Relaxed structures: P4/nmm BaHI(001) on P3221 SiO2(10-11)

3 cells of BaHI(001) on 2 of SiO2(10-11), with [100] along [1-210]; the film is strained by +3.4% and −3.3% in the plane and +0.2% along its normal. The learned potential PET-MAD placed the film on the substrate, for up to three pairs of terminations. DFT then relaxed up to 6 Å on each side of the interface, with the rest of the substrate held and the rest of the film rigid, and the same atoms of each slab alone.

The interface (18 Ba, 18 H, 18 I, 72 O and 36 Si atoms), relaxed in r2SCAN+rVV10:
162
Lattice="4.874 0 0 0 13.6808 0 0 0 56" pbc="T T F"
O 4.256 2.595 6.693
O 1.819 9.435 6.693
Si 3.633 3.105 7.986
Si 1.196 9.945 7.986
O 3.651 4.836 8.185
O 1.214 11.677 8.185
O 2.072 2.795 8.374
O 4.509 9.635 8.374
Si 3.029 5.871 9.149
Si 0.592 12.712 9.149
O 1.151 0.482 9.244
O 3.588 7.322 9.244
Si 1.095 2.146 9.435
O 4.458 2.668 9.382
Si 3.532 8.986 9.435
O 2.021 9.509 9.382
O 1.733 5.514 9.991
O 4.17 12.354 9.991
O 1.631 2.411 10.943
O 4.068 9.251 10.943
Si 1.123 5.906 11.465
Si 3.56 12.747 11.465
O 3.544 0.659 11.568
O 4.487 5.304 11.56
O 1.107 7.499 11.568
O 2.05 12.145 11.56
Si 2.595 1.862 12.094
Si 0.158 8.702 12.094
O 3.544 3.045 12.639
O 2.075 5.252 12.58
O 1.107 9.886 12.639
O 4.512 12.092 12.58
Si 3.569 4.657 12.766
Si 1.132 11.497 12.766
O 1.675 1.264 13.276
O 4.112 8.105 13.276
O 4.112 5.041 14.234
O 1.675 11.881 14.234
Si 1.132 1.648 14.744
Si 3.569 8.488 14.744
O 4.529 1.033 14.939
O 1.107 3.26 14.871
O 2.092 7.874 14.939
O 3.544 10.1 14.871
Si 0.173 4.455 15.416
Si 2.61 11.295 15.416
O 2.092 1.036 15.892
O 4.529 7.876 15.892
O 1.107 5.65 15.961
O 3.544 12.49 15.961
Si 3.569 0.421 16.087
Si 1.132 7.262 16.087
O 4.112 3.869 16.597
O 1.675 10.709 16.597
O 4.112 0.805 17.556
O 1.675 7.645 17.556
Si 3.569 4.253 18.066
Si 1.132 11.093 18.066
O 3.544 5.864 18.192
O 1.107 12.705 18.192
O 2.092 3.638 18.261
O 4.529 10.478 18.261
Si 0.173 0.219 18.737
Si 2.61 7.059 18.737
O 4.529 3.641 19.214
O 2.092 10.481 19.214
O 1.107 1.414 19.282
O 3.544 8.255 19.282
Si 1.132 3.026 19.409
Si 3.569 9.866 19.409
O 1.675 6.474 19.919
O 4.112 13.314 19.919
O 1.675 3.41 20.877
O 4.112 10.25 20.877
Si 3.629 0.007 21.415
Si 1.054 6.83 21.357
O 3.546 1.614 21.527
O 4.437 6.214 21.459
O 1.027 8.432 21.562
O 2.178 13.035 21.655
Si 2.583 2.792 22.062
Si 0.14 9.669 22.094
O 1.997 6.169 22.494
O 3.52 3.992 22.593
Si 3.5 5.6 22.628
O 1.126 10.837 22.61
O 4.616 13.104 22.562
Si 1.195 12.439 22.783
O 1.58 2.221 23.181
O 4.089 9.173 23.327
O 4.102 6.06 24.049
O 1.74 12.766 24.28
Si 1.011 2.591 24.651
O 4.369 2.082 24.788
O 1.059 4.224 24.787
Si 3.669 9.54 24.846
O 3.763 11.171 24.99
Si 0.292 5.575 25.146
O 2.159 9.104 25.148
Si 2.794 12.382 25.436
O 1.31 6.745 25.468
O 1.952 1.926 25.754
O 4.598 8.819 25.957
O 3.609 13.609 26.023
Si 3.511 1.596 26.113
Si 1.248 8.221 26.181
I 3.748 5.346 27.143
I 1.583 11.426 27.423
O 3.998 2.198 27.458
O 1.574 8.162 27.725
I 1.487 1.071 29.05
Ba 3.878 8.148 29.137
Ba 3.927 3.225 29.783
Ba 3.921 12.643 29.964
H 3.853 5.848 30.72
H 1.469 8.05 30.858
H 3.915 10.205 30.862
H 1.464 3.583 31.078
H 1.476 12.313 31.127
H 3.911 1.095 31.355
Ba 1.459 5.797 32.328
Ba 1.469 1.16 32.499
Ba 1.463 10.162 32.471
I 3.9 3.415 33.722
I 3.9 7.975 33.722
I 3.9 12.535 33.722
I 1.463 1.135 36.175
I 1.463 5.695 36.175
I 1.463 10.255 36.175
Ba 3.9 3.415 37.468
Ba 3.9 7.975 37.468
Ba 3.9 12.535 37.468
H 3.9 1.135 38.807
H 1.463 3.415 38.809
H 3.9 5.695 38.807
H 1.463 7.975 38.809
H 3.9 10.256 38.807
H 1.463 12.535 38.809
Ba 1.463 1.134 40.147
Ba 1.463 5.695 40.147
Ba 1.463 10.255 40.147
I 3.9 3.415 41.439
I 3.9 7.975 41.439
I 3.9 12.535 41.439
I 1.463 1.135 43.893
I 1.463 5.695 43.893
I 1.463 10.255 43.893
Ba 3.895 3.417 45.152
Ba 3.895 7.977 45.152
Ba 3.895 12.537 45.152
H 3.893 1.133 46.485
H 1.465 3.416 46.486
H 3.893 5.694 46.485
H 1.465 7.976 46.486
H 3.893 10.254 46.485
H 1.465 12.536 46.486
Ba 1.465 1.137 47.792
Ba 1.465 5.697 47.792
Ba 1.465 10.257 47.792
I 3.902 3.416 49.196
I 3.902 7.977 49.196
I 3.902 12.537 49.196

The strained slab of P4/nmm BaHI(001) alone (18 Ba, 18 H and 18 I atoms), relaxed in r2SCAN+rVV10:
54
Lattice="4.874 0 0 0 13.6808 0 0 0 34.56" pbc="T T F"
I 1.5 0.974 6.899
I 1.5 5.535 6.904
I 1.5 10.094 6.904
Ba 3.937 3.254 8.273
Ba 3.937 7.815 8.277
Ba 3.936 12.376 8.274
H 3.935 0.974 9.599
H 1.498 3.253 9.598
H 3.935 5.534 9.599
H 1.498 7.815 9.6
H 3.936 10.096 9.6
H 1.498 12.377 9.599
Ba 1.499 0.975 10.915
Ba 1.499 5.535 10.911
Ba 1.498 10.096 10.912
I 3.936 3.254 12.193
I 3.936 7.814 12.193
I 3.936 12.375 12.193
I 1.499 0.974 14.647
I 1.499 5.534 14.647
I 1.499 10.094 14.647
Ba 3.936 3.254 15.94
Ba 3.936 7.814 15.94
Ba 3.936 12.375 15.94
H 3.936 0.975 17.278
H 1.499 3.254 17.281
H 3.936 5.535 17.278
H 1.499 7.814 17.281
H 3.936 10.095 17.278
H 1.499 12.375 17.281
Ba 1.499 0.974 18.619
Ba 1.499 5.534 18.619
Ba 1.499 10.094 18.619
I 3.936 3.254 19.911
I 3.936 7.814 19.911
I 3.936 12.375 19.911
I 1.499 0.974 22.365
I 1.499 5.534 22.365
I 1.499 10.094 22.365
Ba 3.931 3.256 23.624
Ba 3.931 7.816 23.624
Ba 3.931 12.376 23.624
H 3.929 0.973 24.957
H 1.501 3.255 24.958
H 3.929 5.533 24.957
H 1.501 7.816 24.958
H 3.929 10.093 24.957
H 1.501 12.376 24.958
Ba 1.501 0.976 26.264
Ba 1.501 5.536 26.264
Ba 1.501 10.096 26.264
I 3.938 3.256 27.668
I 3.938 7.816 27.668
I 3.938 12.376 27.668

The interface (18 Ba, 18 H, 18 I, 72 O and 36 Si atoms), relaxed in r2SCAN+rVV10:
162
Lattice="4.874 0 0 0 13.6808 0 0 0 56" pbc="T T F"
O 3.217 0.142 7.239
O 0.78 6.982 7.239
O 3.18 5.485 7.385
O 0.743 12.325 7.385
Si 2.142 6.693 7.849
Si 4.579 13.533 7.849
O 1.702 3.316 7.97
O 4.139 10.157 7.97
Si 2.88 4.304 8.428
Si 0.443 11.144 8.428
O 0.51 1.047 8.583
O 2.947 7.887 8.583
Si 0.67 2.579 8.976
O 4.133 3.442 8.993
Si 3.107 9.419 8.976
O 1.696 10.282 8.993
O 1.983 5.482 9.427
O 4.42 12.323 9.427
O 1.455 2.608 10.425
O 3.892 9.449 10.425
O 3.413 0.697 10.796
Si 1.172 5.924 10.818
O 0.976 7.538 10.796
Si 3.609 12.764 10.818
O 4.59 5.261 11.019
O 2.153 12.101 11.019
Si 2.519 1.904 11.435
Si 0.082 8.745 11.435
O 3.544 3.045 12.014
O 2.13 5.372 11.993
O 1.107 9.886 12.014
O 4.567 12.213 11.993
Si 3.569 4.657 12.141
Si 1.132 11.497 12.141
O 1.675 1.264 12.651
O 4.112 8.105 12.651
O 4.112 5.041 13.609
O 1.675 11.881 13.609
Si 1.132 1.648 14.119
Si 3.569 8.488 14.119
O 1.107 3.26 14.246
O 3.544 10.1 14.246
O 4.529 1.033 14.314
O 2.092 7.874 14.314
Si 0.173 4.455 14.791
Si 2.61 11.295 14.791
O 2.092 1.036 15.268
O 1.107 5.65 15.336
O 4.529 7.876 15.268
O 3.544 12.49 15.336
Si 3.569 0.421 15.463
Si 1.132 7.262 15.463
O 4.112 3.869 15.973
O 1.675 10.709 15.973
O 4.112 0.805 16.931
O 1.675 7.645 16.931
Si 3.569 4.253 17.441
Si 1.132 11.093 17.441
O 2.092 3.638 17.636
O 3.544 5.864 17.567
O 4.529 10.478 17.636
O 1.107 12.705 17.567
Si 0.173 0.219 18.113
Si 2.61 7.059 18.113
O 4.529 3.641 18.589
O 2.092 10.481 18.589
O 1.107 1.414 18.657
O 3.544 8.255 18.657
Si 1.132 3.026 18.784
Si 3.569 9.866 18.784
O 1.675 6.474 19.294
O 4.112 13.314 19.294
O 1.675 3.41 20.252
O 4.112 10.25 20.252
Si 1.129 6.795 20.783
O 1.094 8.424 20.847
Si 3.596 13.637 20.779
O 2.203 12.835 20.904
O 3.324 1.519 21.044
O 4.571 6.095 21.067
Si 0.161 9.6 21.425
Si 2.411 2.77 21.526
O 2.123 6.223 21.905
O 4.664 13.112 21.896
O 3.392 3.904 22.107
O 1.055 10.792 22.094
Si 1.218 12.391 22.085
Si 3.544 5.53 22.205
O 1.249 2.265 22.549
O 4.119 8.904 22.547
O 2.001 12.887 23.492
O 3.963 5.852 23.707
O 3.914 1.431 23.883
Si 0.465 2.266 23.986
Si 3.656 9.169 24.067
O 2.213 8.485 24.247
O 3.574 10.774 24.232
Si 2.728 0.507 24.467
O 0.276 3.715 24.59
O 1.463 1.372 24.922
Si 4.717 5.242 25.044
O 1.214 6.183 25.03
Si 2.466 11.699 24.958
O 4.632 8.457 25.136
Si 1.204 7.761 25.245
O 3.229 13.07 25.508
O 1.247 11.035 25.586
O 3.989 5.378 26.414
I 1.782 8.113 27.663
I 1.68 3.086 28.038
I 1.682 12.544 28.423
Ba 4.107 5.497 28.914
Ba 4.158 10.292 29.431
Ba 4.121 1.073 29.578
H 1.684 5.722 30.447
H 4.105 7.883 30.447
H 1.705 10.039 30.634
H 4.118 3.424 30.673
H 4.131 12.438 30.837
H 1.687 1.101 30.859
Ba 1.685 3.434 31.928
Ba 1.691 7.834 32.02
Ba 1.694 12.473 32.071
I 4.127 1.068 33.307
I 4.127 5.628 33.307
I 4.127 10.189 33.307
I 1.69 3.348 35.761
I 1.69 7.908 35.761
I 1.69 12.469 35.761
Ba 4.127 1.068 37.054
Ba 4.127 5.628 37.054
Ba 4.127 10.189 37.054
H 1.69 1.068 38.394
H 4.127 3.349 38.392
H 1.69 5.628 38.394
H 4.127 7.909 38.392
H 1.69 10.189 38.394
H 4.127 12.469 38.392
Ba 1.69 3.348 39.732
Ba 1.69 7.908 39.732
Ba 1.69 12.469 39.732
I 4.127 1.068 41.025
I 4.127 5.628 41.025
I 4.127 10.189 41.025
I 1.69 3.348 43.479
I 1.69 7.908 43.479
I 1.69 12.469 43.479
Ba 4.122 1.07 44.738
Ba 4.122 5.63 44.738
Ba 4.122 10.19 44.738
H 1.692 1.069 46.071
H 4.12 3.347 46.07
H 1.692 5.63 46.071
H 4.12 7.907 46.07
H 1.692 10.19 46.071
H 4.12 12.468 46.07
Ba 1.692 3.35 47.377
Ba 1.692 7.91 47.377
Ba 1.692 12.471 47.377
I 4.13 1.07 48.781
I 4.13 5.63 48.781
I 4.13 10.19 48.781
